Relaxed surfaces of Cd3Au2In (P3m1)

Miller indices refer to the conventional cell with roughly a = 4.8 Å, c = 6.2 Å. A slab's termination, or an adsorbate's site, needn't be the most stable one. Unless it was free, the lattice is the bulk crystal's, which may come from another functional.

A (0001) slab (4 Au, 6 Cd and 2 In atoms), relaxed in r2SCAN with the first 6 atoms held:
12
Lattice="4.6935 0 0 -2.3467 4.0647 0 0 0 26.3183" pbc="T T F"
Cd 0 0 10.484
Au 0 2.71 11.58
In 2.347 1.355 12.22
Cd 0 0 14.099
Au 2.347 1.355 15.019
Cd 0 2.71 15.686
Cd 0 0 7.387
Au 2.347 1.355 8.014
Cd 0 2.71 8.726
Cd 0 0 17.389
Au 0 2.71 18.458
In 2.347 1.355 19.042
